Relaxed structures: La2AgIn3

In La2AgIn3 at 1.5 GPa, every In atom was replaced by Ga or Cd. Each began in the structure of La2AgIn3, and the atoms and the lattice relaxed at 1.5 GPa within its symmetry.

La2AgIn3 (P3m1), at 1.5 GPa, relaxed in LDA (GPAW):
{"group": "P3m1", "cell": {"a": 4.791, "c": 7.573}, "sites": [["Ag", "1b", "1/3", "2/3", 0.197], ["In", "1b", "1/3", "2/3", 0.7871], ["In", "1c", "2/3", "1/3", 0.2575], ["In", "1c", "2/3", "1/3", 0.6858], ["La", "1a", 0, 0, 0.0013], ["La", "1a", 0, 0, 0.4712]]}

La2AgIn3 (P3m1), at 1.5 GPa, relaxed in SCAN (VASP):
{"group": "P3m1", "cell": {"a": 4.856, "c": 7.868}, "sites": [["Ag", "1b", "1/3", "2/3", 0.1983], ["In", "1b", "1/3", "2/3", 0.7886], ["In", "1c", "2/3", "1/3", 0.2575], ["In", "1c", "2/3", "1/3", 0.6833], ["La", "1a", 0, 0, 0.0021], ["La", "1a", 0, 0, 0.4699]]}

La2AgIn3 (P3m1), at 1.5 GPa, relaxed in WC (SIESTA):
{"group": "P3m1", "cell": {"a": 4.865, "c": 7.676}, "sites": [["Ag", "1b", "1/3", "2/3", 0.1983], ["In", "1b", "1/3", "2/3", 0.7881], ["In", "1c", "2/3", "1/3", 0.2563], ["In", "1c", "2/3", "1/3", 0.6853], ["La", "1a", 0, 0, 0.0003], ["La", "1a", 0, 0, 0.4715]]}

La2AgGa3 (P3m1), at 1.5 GPa, relaxed in r2SCAN (our DFT code):
{"group": "P3m1", "cell": {"a": 4.57, "c": 7.796}, "sites": [["Ag", "1b", "1/3", "2/3", 0.2138], ["Ga", "1b", "1/3", "2/3", 0.7737], ["Ga", "1c", "2/3", "1/3", 0.2601], ["Ga", "1c", "2/3", "1/3", 0.6866], ["La", "1a", 0, 0, 0.4728], ["La", "1a", 0, 0, 0.9927]]}

La2AgGa3 (P3m1), at 1.5 GPa, relaxed in PBEsol (our DFT code):
{"group": "P3m1", "cell": {"a": 4.55, "c": 7.544}, "sites": [["Ag", "1b", "1/3", "2/3", 0.2111], ["Ga", "1b", "1/3", "2/3", 0.7746], ["Ga", "1c", "2/3", "1/3", 0.2598], ["Ga", "1c", "2/3", "1/3", 0.6878], ["La", "1a", 0, 0, 0.4744], ["La", "1a", 0, 0, 0.992]]}

La2AgGa3 (P3m1), at 1.5 GPa, relaxed in OFR2 (VASP):
{"group": "P3m1", "cell": {"a": 4.527, "c": 7.682}, "sites": [["Ag", "1b", "1/3", "2/3", 0.2126], ["Ga", "1b", "1/3", "2/3", 0.7741], ["Ga", "1c", "2/3", "1/3", 0.2601], ["Ga", "1c", "2/3", "1/3", 0.6876], ["La", "1a", 0, 0, 0.4734], ["La", "1a", 0, 0, 0.9921]]}

La2AgGa3 (P3m1), at 1.5 GPa, relaxed in HSE06 (our DFT code):
{"group": "P3m1", "cell": {"a": 4.596, "c": 7.723}, "sites": [["Ag", "1b", "1/3", "2/3", 0.2123], ["Ga", "1b", "1/3", "2/3", 0.7745], ["Ga", "1c", "2/3", "1/3", 0.2607], ["Ga", "1c", "2/3", "1/3", 0.6862], ["La", "1a", 0, 0, 0.4738], ["La", "1a", 0, 0, 0.9923]]}

La2AgCd3 (P-6m2), at 1.5 GPa, relaxed in r2SCAN (our DFT code):
{"group": "P-6m2", "cell": {"a": 5.027, "c": 6.905}, "sites": [["Ag", "1a", 0, 0, 0], ["Cd", "1b", 0, 0, 0.5], ["Cd", "1c", "1/3", "2/3", 0], ["Cd", "1d", "1/3", "2/3", 0.5], ["La", "2i", "2/3", "1/3", 0.2356]]}

La2AgCd3 (P-6m2), at 1.5 GPa, relaxed in PBEsol (our DFT code):
{"group": "P-6m2", "cell": {"a": 4.979, "c": 6.692}, "sites": [["Ag", "1a", 0, 0, 0], ["Cd", "1b", 0, 0, 0.5], ["Cd", "1c", "1/3", "2/3", 0], ["Cd", "1d", "1/3", "2/3", 0.5], ["La", "2i", "2/3", "1/3", 0.2361]]}

La2AgCd3 (P-6m2), at 1.5 GPa, relaxed in LDA (GPAW):
{"group": "P-6m2", "cell": {"a": 4.912, "c": 6.613}, "sites": [["Ag", "1a", 0, 0, 0], ["Cd", "1b", 0, 0, 0.5], ["Cd", "1c", "1/3", "2/3", 0], ["Cd", "1d", "1/3", "2/3", 0.5], ["La", "2i", "2/3", "1/3", 0.2358]]}

La2AgCd3 (P-6m2), at 1.5 GPa, relaxed in SCAN (VASP):
{"group": "P-6m2", "cell": {"a": 4.959, "c": 7.081}, "sites": [["Ag", "1a", 0, 0, 0], ["Cd", "1b", 0, 0, 0.5], ["Cd", "1c", "1/3", "2/3", 0], ["Cd", "1d", "1/3", "2/3", 0.5], ["La", "2i", "2/3", "1/3", 0.2358]]}

La2AgCd3 (P-6m2), at 1.5 GPa, relaxed in OFR2 (VASP):
{"group": "P-6m2", "cell": {"a": 4.981, "c": 6.762}, "sites": [["Ag", "1a", 0, 0, 0], ["Cd", "1b", 0, 0, 0.5], ["Cd", "1c", "1/3", "2/3", 0], ["Cd", "1d", "1/3", "2/3", 0.5], ["La", "2i", "2/3", "1/3", 0.2352]]}

La2AgCd3 (P-6m2), at 1.5 GPa, relaxed in HSE06 (our DFT code):
{"group": "P-6m2", "cell": {"a": 5.055, "c": 6.925}, "sites": [["Ag", "1a", 0, 0, 0], ["Cd", "1b", 0, 0, 0.5], ["Cd", "1c", "1/3", "2/3", 0], ["Cd", "1d", "1/3", "2/3", 0.5], ["La", "2i", "2/3", "1/3", 0.2359]]}

La2AgCd3 (P-6m2), at 1.5 GPa, relaxed in WC (SIESTA):
{"group": "P-6m2", "cell": {"a": 4.972, "c": 6.771}, "sites": [["Ag", "1a", 0, 0, 0], ["Cd", "1b", 0, 0, 0.5], ["Cd", "1c", "1/3", "2/3", 0], ["Cd", "1d", "1/3", "2/3", 0.5], ["La", "2i", "2/3", "1/3", 0.2402]]}
